Relaxed point defects in Ca2Bi2O5 (P-1)

Each is one defect in a periodic cell, named by the atoms that it adds and removes. Nearby atoms may have rearranged, and its site needn't be the most stable one. Unless it was free, the lattice is the bulk crystal's, which may come from another functional.

Bi in place of one O atom (Bi13Ca12O29, charge -3), loosely relaxed in r2SCAN:
54
Lattice="10.1091 0.0398 0.0247 -0.621 10.1467 0.0039 -4.7666 -3.4631 8.723" pbc="T T T"
Bi 6.971 4.643 0.05
Ca 8.441 0.867 0.193
O 3.249 7.589 0.358
Bi 3.419 0.635 0.533
O 7.749 6.752 0.46
O 8.895 4.08 0.73
O 0.177 0.988 1.434
Ca -0.381 6.151 1.416
Ca 1.562 2.78 1.516
Bi 6.151 7.936 1.554
Ca 5.704 1.909 1.829
O 1.782 5.174 1.828
O 0.501 8.201 1.889
O 7.7 1.269 2.444
O 3.734 3.006 2.487
Bi 2.843 8.529 2.569
O 5.647 -0.609 2.799
O 7.799 8.56 2.765
Ca -1.446 3.184 2.946
Bi 0.173 -0.403 2.976
Bi 4.484 4.852 3.028
O 6.42 3.938 3.178
O -0.778 5.323 3.516
O 0.988 2.649 3.831
Bi 7.087 0.174 4.214
Ca 1.307 5.056 4.241
O 2.378 -0.391 4.273
Ca 3.268 1.777 4.462
Bi -2.342 6.419 4.551
O 5.415 1.348 5.018
O 3.956 4.26 5.023
O -1.767 2.398 5.12
Ca 6.303 3.381 5.511
Bi 0.2 2.049 5.718
O 2.093 6.614 5.736
Bi 4.379 7.065 5.729
O -0.81 7.33 5.665
O -3.101 -1.922 5.763
Bi 1.938 -1.55 6.175
O 0.738 3.99 6.288
O -2.669 5.156 6.256
O 4.103 -1.431 6.735
O 2.878 1.625 6.797
Bi -1.512 -1.09 6.958
Ca 5.02 0.638 7.213
Ca 2.837 4.38 7.172
Ca -0.523 5.505 7.332
O 4.378 6.023 7.577
O -4.025 2.836 7.896
O -3.11 0.063 8.072
Ca -3.794 5.154 8.304
O 1.908 -1.025 8.502
Bi -2.152 2.101 8.622
O 1.532 5.745 8.655
